Relaxed structures from a DFT study of these cases:
- Sn in place of one Ta atom 0.8 Å below the Si-terminated TaSi2(10-12) surface
- Sn in place of one Ta atom 1.2 Å below the Si-terminated TaSi2(10-12) surface
- Sn in place of one Ta atom 3.3 Å below the Si-terminated TaSi2(10-12) surface
- Sn in place of one Ta atom 4.2 Å below the Si-terminated TaSi2(10-12) surface

They can include metastable forms, forms that only their symmetry keeps from distorting, and reference structures, such as a clean host or a free molecule. Many lattices were held, and may come from another functional. Learned potentials proposed many of the starting structures, and made any amorphous part.

A slab (52 Si, 1 Sn and 23 Ta atoms), relaxed in rev-vdW-DF2 with the first 24 atoms held:
76
Lattice="9.6002 0 0 0 10.607 0 0 0 23.9" pbc="T T F"
Si 1.147 6.573 5.538
Si 5.947 6.573 5.538
Si 3.547 10.157 5.5
Si 8.347 10.157 5.5
Si 2.4 2.47 5.988
Si 7.2 2.47 5.988
Si 3.654 5.536 6.361
Si 8.454 5.536 6.361
Ta 1.2 9.047 6.38
Ta 6 9.047 6.38
Ta 0 1.433 6.81
Ta 4.8 1.433 6.81
Ta 1.2 4.425 7.24
Ta 6 4.425 7.24
Si 3.654 7.937 7.259
Si 8.454 7.937 7.259
Si 2.4 0.395 7.632
Si 7.2 0.395 7.632
Si 3.547 3.315 8.12
Si 8.347 3.315 8.12
Si 1.147 6.899 8.082
Si 5.947 6.899 8.082
Si 0 9.819 8.569
Si 4.8 9.819 8.569
Si 1.254 2.264 8.924
Si 6.056 2.266 8.92
Ta 3.59 5.796 8.973
Ta 8.396 5.793 8.994
Ta 2.395 8.764 9.412
Ta 7.19 8.78 9.411
Ta 3.598 1.162 9.83
Ta 8.396 1.152 9.818
Si 1.253 4.679 9.815
Si 6.054 4.668 9.832
Si 4.801 7.757 10.238
Si 0.004 7.768 10.259
Si 3.549 3.66 10.649
Si 1.143 0.038 10.71
Si 5.927 0.048 10.709
Si 8.335 3.654 10.673
Si 7.149 6.587 11.145
Si 2.377 6.611 11.156
Ta 1.206 2.544 11.538
Ta 6.028 2.541 11.527
Si 3.636 9.624 11.555
Si 8.425 9.626 11.567
Ta 0.001 5.553 11.92
Ta 4.8 5.548 11.972
Si 3.659 1.426 12.431
Si 8.476 1.448 12.41
Ta 5.975 8.508 12.491
Ta 1.138 8.525 12.553
Si 2.393 4.496 12.745
Si 7.286 4.485 12.927
Si 1.118 0.47 13.22
Si 5.932 0.412 13.272
Si 3.473 7.4 13.345
Si 8.239 7.355 13.321
Si 4.765 3.348 13.606
Si 9.518 3.472 13.717
Ta 3.559 9.895 14.106
Ta 8.349 9.926 14.108
Si 1.28 6.296 14.174
Si 5.974 6.318 14.234
Ta 2.374 2.345 14.479
Ta 7.197 2.269 14.474
Ta 3.583 5.214 14.916
Si 6.007 9.175 15.196
Si 1.22 9.765 15.308
Si 4.828 1.129 15.374
Si 0.01 1.388 15.366
Si 9.478 7.815 15.366
Si 1.122 4.279 15.709
Si 4.195 7.674 15.679
Si 5.296 3.475 15.925
Sn 7.883 4.858 16.111

A slab (52 Si, 1 Sn and 23 Ta atoms), relaxed in rev-vdW-DF2 with the first 24 atoms held:
76
Lattice="9.6002 0 0 0 10.607 0 0 0 23.9" pbc="T T F"
Si 1.147 6.573 5.538
Si 5.947 6.573 5.538
Si 3.547 10.157 5.5
Si 8.347 10.157 5.5
Si 2.4 2.47 5.988
Si 7.2 2.47 5.988
Si 3.654 5.536 6.361
Si 8.454 5.536 6.361
Ta 1.2 9.047 6.38
Ta 6 9.047 6.38
Ta 0 1.433 6.81
Ta 4.8 1.433 6.81
Ta 1.2 4.425 7.24
Ta 6 4.425 7.24
Si 3.654 7.937 7.259
Si 8.454 7.937 7.259
Si 2.4 0.395 7.632
Si 7.2 0.395 7.632
Si 3.547 3.315 8.12
Si 8.347 3.315 8.12
Si 1.147 6.899 8.082
Si 5.947 6.899 8.082
Si 0 9.819 8.569
Si 4.8 9.819 8.569
Si 1.254 2.263 8.928
Si 6.056 2.265 8.924
Ta 3.588 5.794 8.974
Ta 8.397 5.792 8.99
Ta 2.394 8.764 9.418
Ta 7.189 8.776 9.411
Ta 3.597 1.162 9.828
Ta 8.397 1.153 9.822
Si 1.252 4.674 9.817
Si 6.053 4.667 9.827
Si 4.8 7.756 10.231
Si 0.004 7.765 10.259
Si 1.142 0.041 10.71
Si 5.929 0.051 10.709
Si 3.56 3.653 10.654
Si 8.326 3.651 10.687
Si 7.147 6.587 11.132
Si 2.376 6.608 11.153
Ta 1.205 2.546 11.549
Ta 6.01 2.548 11.535
Si 3.635 9.631 11.562
Si 8.425 9.63 11.563
Ta 0.002 5.55 11.923
Ta 4.8 5.542 11.966
Si 3.662 1.425 12.422
Si 8.476 1.456 12.419
Ta 5.974 8.51 12.467
Ta 1.128 8.519 12.561
Si 2.424 4.486 12.742
Si 7.274 4.471 12.928
Si 1.12 0.458 13.225
Si 5.944 0.405 13.27
Si 3.475 7.406 13.335
Si 8.23 7.352 13.304
Si 4.787 3.265 13.738
Si 9.525 3.494 13.744
Ta 3.573 9.91 14.123
Ta 8.36 9.896 14.11
Si 1.283 6.273 14.155
Si 6.006 6.326 14.198
Ta 2.372 2.322 14.476
Ta 7.202 2.288 14.488
Ta 3.636 5.231 14.908
Si 6.004 9.246 15.186
Si 1.225 9.724 15.313
Si 4.898 1.215 15.374
Si 0.017 1.349 15.365
Si 9.451 7.785 15.39
Si 4.255 7.684 15.649
Si 5.924 4.218 15.718
Si 1.244 4.294 15.722
Sn 8.422 5.381 16.505

A slab (52 Si, 1 Sn and 23 Ta atoms), relaxed in rev-vdW-DF2 with the first 24 atoms held:
76
Lattice="9.6002 0 0 0 10.607 0 0 0 23.9" pbc="T T F"
Si 1.147 6.573 5.538
Si 5.947 6.573 5.538
Si 3.547 10.157 5.5
Si 8.347 10.157 5.5
Si 2.4 2.47 5.988
Si 7.2 2.47 5.988
Si 3.654 5.536 6.361
Si 8.454 5.536 6.361
Ta 1.2 9.047 6.38
Ta 6 9.047 6.38
Ta 0 1.433 6.81
Ta 4.8 1.433 6.81
Ta 1.2 4.425 7.24
Ta 6 4.425 7.24
Si 3.654 7.937 7.259
Si 8.454 7.937 7.259
Si 2.4 0.395 7.632
Si 7.2 0.395 7.632
Si 3.547 3.315 8.12
Si 8.347 3.315 8.12
Si 1.147 6.899 8.082
Si 5.947 6.899 8.082
Si 0 9.819 8.569
Si 4.8 9.819 8.569
Si 1.254 2.267 8.93
Si 6.056 2.262 8.917
Ta 3.587 5.788 8.981
Ta 8.392 5.791 8.972
Ta 2.392 8.773 9.417
Ta 7.194 8.762 9.412
Ta 3.6 1.164 9.828
Ta 8.399 1.154 9.826
Si 1.242 4.68 9.825
Si 6.045 4.681 9.822
Si 9.59 7.747 10.232
Si 4.791 7.756 10.221
Si 1.118 0.053 10.694
Si 5.939 0.05 10.704
Si 8.334 3.639 10.703
Si 3.546 3.651 10.685
Si 2.372 6.578 11.152
Si 7.189 6.561 11.167
Ta 5.984 2.536 11.504
Ta 1.179 2.539 11.563
Si 3.662 9.639 11.567
Si 8.455 9.649 11.563
Ta 0.006 5.543 11.972
Ta 4.799 5.573 11.952
Si 3.659 1.444 12.414
Ta 1.188 8.526 12.434
Ta 5.99 8.535 12.405
Si 8.302 1.473 12.501
Si 2.398 4.497 12.783
Si 7.168 4.51 12.798
Si 1.125 0.405 13.225
Si 6.064 0.443 13.31
Si 3.529 7.419 13.278
Si 8.338 7.398 13.311
Si 4.902 3.225 13.826
Si 0.007 3.268 13.787
Si 6.006 6.445 14.195
Ta 3.57 9.895 14.153
Ta 8.396 9.878 14.158
Si 1.197 6.371 14.265
Ta 2.441 2.315 14.474
Ta 3.644 5.226 14.905
Ta 8.393 5.201 14.962
Si 5.998 8.94 15.04
Si 1.23 8.878 15.096
Si 4.885 1.222 15.368
Si 0.74 0.687 15.569
Sn 7.585 1.971 15.736
Si 1.218 4.352 15.723
Si 8.829 7.624 15.731
Si 3.925 7.682 15.694
Si 5.981 4.653 15.824

A slab (52 Si, 1 Sn and 23 Ta atoms), relaxed in rev-vdW-DF2 with the first 24 atoms held:
76
Lattice="9.6002 0 0 0 10.607 0 0 0 23.9" pbc="T T F"
Si 1.147 6.573 5.538
Si 5.947 6.573 5.538
Si 3.547 10.157 5.5
Si 8.347 10.157 5.5
Si 2.4 2.47 5.988
Si 7.2 2.47 5.988
Si 3.654 5.536 6.361
Si 8.454 5.536 6.361
Ta 1.2 9.047 6.38
Ta 6 9.047 6.38
Ta 0 1.433 6.81
Ta 4.8 1.433 6.81
Ta 1.2 4.425 7.24
Ta 6 4.425 7.24
Si 3.654 7.937 7.259
Si 8.454 7.937 7.259
Si 2.4 0.395 7.632
Si 7.2 0.395 7.632
Si 3.547 3.315 8.12
Si 8.347 3.315 8.12
Si 1.147 6.899 8.082
Si 5.947 6.899 8.082
Si 0 9.819 8.569
Si 4.8 9.819 8.569
Si 1.255 2.275 8.933
Si 6.053 2.263 8.939
Ta 3.574 5.78 8.962
Ta 8.388 5.78 8.97
Ta 2.402 8.758 9.428
Ta 7.2 8.77 9.395
Ta 3.606 1.169 9.841
Ta 8.405 1.174 9.827
Si 1.228 4.684 9.829
Si 6.034 4.67 9.834
Si 9.576 7.755 10.222
Si 4.838 7.703 10.253
Si 1.129 0.067 10.719
Si 5.956 0.071 10.662
Si 3.533 3.671 10.697
Si 8.336 3.663 10.688
Si 7.134 6.626 11.08
Si 2.388 6.575 11.155
Si 3.579 9.692 11.543
Si 8.477 9.68 11.536
Ta 5.993 2.542 11.578
Ta 1.183 2.559 11.558
Ta 4.775 5.566 11.997
Ta 9.562 5.578 11.978
Si 3.63 1.449 12.449
Si 8.449 1.452 12.443
Ta 1.182 8.535 12.416
Si 2.349 4.514 12.813
Si 7.161 4.541 12.801
Sn 5.848 8.41 12.996
Si 1.103 0.383 13.33
Si 5.906 0.496 13.379
Si 8.471 7.425 13.373
Si 3.267 7.336 13.458
Si 4.776 3.323 13.799
Si 9.584 3.278 13.819
Ta 3.494 9.913 14.131
Ta 8.315 9.905 14.147
Si 1.141 6.422 14.365
Ta 2.37 2.282 14.514
Ta 7.191 2.345 14.525
Si 5.972 6.181 14.509
Ta 8.379 5.248 14.934
Ta 3.564 5.234 14.975
Si 1.158 9.038 15.128
Si 0.026 1.27 15.378
Si 4.795 1.3 15.485
Si 5.9 9.696 15.624
Si 1.143 4.329 15.735
Si 4.327 7.747 15.682
Si 8.821 7.697 15.775
Si 5.895 4.178 15.851

A slab (52 Si, 1 Sn and 23 Ta atoms), relaxed in rev-vdW-DF2 with the first 24 atoms held:
76
Lattice="9.6002 0 0 0 10.607 0 0 0 23.9" pbc="T T F"
Si 1.147 6.573 5.538
Si 5.947 6.573 5.538
Si 3.547 10.157 5.5
Si 8.347 10.157 5.5
Si 2.4 2.47 5.988
Si 7.2 2.47 5.988
Si 3.654 5.536 6.361
Si 8.454 5.536 6.361
Ta 1.2 9.047 6.38
Ta 6 9.047 6.38
Ta 0 1.433 6.81
Ta 4.8 1.433 6.81
Ta 1.2 4.425 7.24
Ta 6 4.425 7.24
Si 3.654 7.937 7.259
Si 8.454 7.937 7.259
Si 2.4 0.395 7.632
Si 7.2 0.395 7.632
Si 3.547 3.315 8.12
Si 8.347 3.315 8.12
Si 1.147 6.899 8.082
Si 5.947 6.899 8.082
Si 0 9.819 8.569
Si 4.8 9.819 8.569
Si 1.248 2.263 8.929
Si 6.041 2.249 8.951
Ta 3.595 5.792 8.964
Ta 8.373 5.788 8.985
Ta 2.408 8.761 9.43
Ta 7.195 8.778 9.375
Ta 3.602 1.154 9.826
Ta 8.407 1.171 9.814
Si 1.248 4.678 9.819
Si 6.052 4.664 9.839
Si 9.563 7.753 10.211
Si 4.876 7.728 10.363
Si 1.132 0.058 10.715
Si 3.542 3.653 10.681
Si 8.334 3.657 10.672
Si 5.937 10.605 10.756
Si 2.411 6.585 11.154
Si 7.072 6.72 11.16
Ta 1.198 2.554 11.534
Si 8.427 9.641 11.544
Ta 6.013 2.499 11.583
Si 3.691 9.638 11.569
Ta 9.566 5.57 11.942
Ta 4.776 5.52 11.982
Si 3.643 1.438 12.415
Si 8.441 1.424 12.414
Ta 1.176 8.52 12.366
Si 2.356 4.529 12.776
Si 7.174 4.51 12.761
Si 8.28 7.437 13.239
Si 1.145 0.387 13.28
Si 3.532 7.452 13.314
Si 5.974 0.222 13.388
Si 4.789 3.309 13.793
Si 9.584 3.258 13.787
Ta 3.446 9.94 14.117
Ta 8.45 9.897 14.1
Si 1.175 6.408 14.187
Si 5.994 6.308 14.274
Ta 2.388 2.332 14.459
Ta 7.181 2.314 14.481
Ta 8.392 5.227 14.873
Ta 3.558 5.275 14.92
Si 1.141 8.856 15.004
Si 0.075 1.258 15.335
Si 4.776 1.226 15.366
Sn 6.171 8.729 15.364
Si 5.947 4.343 15.731
Si 1.168 4.37 15.675
Si 8.789 7.637 15.665
Si 3.288 7.864 15.832
Si 4.366 9.821 16.844

A slab (52 Si, 1 Sn and 23 Ta atoms), relaxed in rev-vdW-DF2 with the first 24 atoms held:
76
Lattice="9.6002 0 0 0 10.607 0 0 0 23.9" pbc="T T F"
Si 1.147 6.573 5.538
Si 5.947 6.573 5.538
Si 3.547 10.157 5.5
Si 8.347 10.157 5.5
Si 2.4 2.47 5.988
Si 7.2 2.47 5.988
Si 3.654 5.536 6.361
Si 8.454 5.536 6.361
Ta 1.2 9.047 6.38
Ta 6 9.047 6.38
Ta 0 1.433 6.81
Ta 4.8 1.433 6.81
Ta 1.2 4.425 7.24
Ta 6 4.425 7.24
Si 3.654 7.937 7.259
Si 8.454 7.937 7.259
Si 2.4 0.395 7.632
Si 7.2 0.395 7.632
Si 3.547 3.315 8.12
Si 8.347 3.315 8.12
Si 1.147 6.899 8.082
Si 5.947 6.899 8.082
Si 0 9.819 8.569
Si 4.8 9.819 8.569
Si 6.046 2.226 8.887
Si 1.261 2.27 8.936
Ta 3.583 5.803 8.989
Ta 8.383 5.783 8.995
Ta 2.396 8.771 9.421
Ta 7.207 8.75 9.397
Ta 8.408 1.147 9.835
Ta 3.612 1.184 9.844
Si 1.244 4.699 9.836
Si 6.021 4.796 9.809
Si 4.806 7.761 10.225
Si 9.595 7.767 10.221
Si 5.968 0.001 10.646
Si 1.143 0.067 10.731
Si 3.446 3.732 10.672
Si 8.464 3.679 10.667
Si 2.383 6.596 11.173
Si 7.19 6.607 11.17
Ta 1.199 2.576 11.58
Si 3.656 9.651 11.555
Si 8.44 9.654 11.566
Sn 6.032 2.534 11.703
Ta 0.002 5.597 12.008
Ta 4.812 5.61 12.006
Si 3.485 1.399 12.435
Ta 1.181 8.533 12.412
Ta 5.982 8.57 12.418
Si 8.612 1.394 12.522
Si 2.398 4.558 12.846
Si 7.207 4.666 12.915
Si 3.53 7.448 13.304
Si 8.34 7.455 13.314
Si 1.189 0.362 13.413
Si 6.026 0.242 13.664
Si 0.014 3.365 13.844
Si 4.808 3.42 14.047
Ta 3.595 9.916 14.126
Ta 8.414 9.901 14.176
Si 1.193 6.479 14.341
Si 5.988 6.478 14.345
Ta 2.421 2.374 14.514
Ta 7.2 2.38 14.491
Ta 8.423 5.323 15.026
Ta 3.593 5.359 15.003
Si 6.058 8.833 15.129
Si 1.231 8.901 15.061
Si 0.034 1.368 15.378
Si 4.81 1.373 15.4
Si 8.661 7.748 15.731
Si 3.872 7.784 15.725
Si 1.204 4.401 15.765
Si 6.028 4.505 15.864

A slab (52 Si, 1 Sn and 23 Ta atoms), relaxed in rev-vdW-DF2 with the first 24 atoms held:
76
Lattice="9.6002 0 0 0 10.607 0 0 0 23.9" pbc="T T F"
Si 1.147 6.573 5.538
Si 5.947 6.573 5.538
Si 3.547 10.157 5.5
Si 8.347 10.157 5.5
Si 2.4 2.47 5.988
Si 7.2 2.47 5.988
Si 3.654 5.536 6.361
Si 8.454 5.536 6.361
Ta 1.2 9.047 6.38
Ta 6 9.047 6.38
Ta 0 1.433 6.81
Ta 4.8 1.433 6.81
Ta 1.2 4.425 7.24
Ta 6 4.425 7.24
Si 3.654 7.937 7.259
Si 8.454 7.937 7.259
Si 2.4 0.395 7.632
Si 7.2 0.395 7.632
Si 3.547 3.315 8.12
Si 8.347 3.315 8.12
Si 1.147 6.899 8.082
Si 5.947 6.899 8.082
Si 0 9.819 8.569
Si 4.8 9.819 8.569
Si 1.249 2.267 8.935
Ta 3.591 5.786 8.966
Ta 8.385 5.773 8.985
Si 5.993 2.226 9.081
Ta 2.386 8.77 9.405
Ta 7.187 8.788 9.415
Ta 3.576 1.145 9.813
Ta 8.425 1.141 9.82
Si 6.064 4.626 9.847
Si 1.229 4.66 9.821
Si 4.814 7.759 10.195
Si 9.579 7.758 10.211
Si 3.516 3.662 10.637
Si 1.129 0.047 10.726
Si 5.985 0.219 10.689
Si 8.274 3.623 10.691
Si 2.371 6.579 11.122
Si 7.182 6.591 11.145
Si 3.673 9.586 11.529
Ta 1.185 2.551 11.563
Si 8.46 9.66 11.559
Ta 4.79 5.634 11.928
Ta 9.594 5.557 11.967
Si 3.405 1.247 12.396
Si 8.436 1.466 12.448
Ta 1.193 8.506 12.404
Ta 6.008 8.56 12.418
Si 2.372 4.519 12.775
Si 7.255 4.501 12.811
Sn 5.042 3.11 13.089
Si 6.042 0.414 13.27
Si 3.535 7.407 13.277
Si 8.353 7.428 13.277
Si 1.151 0.333 13.396
Si 0.004 3.279 13.827
Ta 3.604 9.833 14.114
Si 6.001 6.371 14.2
Ta 8.381 9.868 14.165
Si 1.25 6.433 14.267
Ta 2.406 2.361 14.511
Ta 7.25 2.278 14.645
Ta 3.646 5.194 14.894
Ta 8.464 5.304 14.948
Si 6.044 8.749 15.084
Si 1.247 8.873 15.059
Si 0.064 1.312 15.371
Si 5.341 0.588 15.572
Si 1.189 4.411 15.716
Si 3.959 7.607 15.692
Si 8.69 7.736 15.694
Si 4.705 2.88 15.782
Si 6.229 4.62 15.959
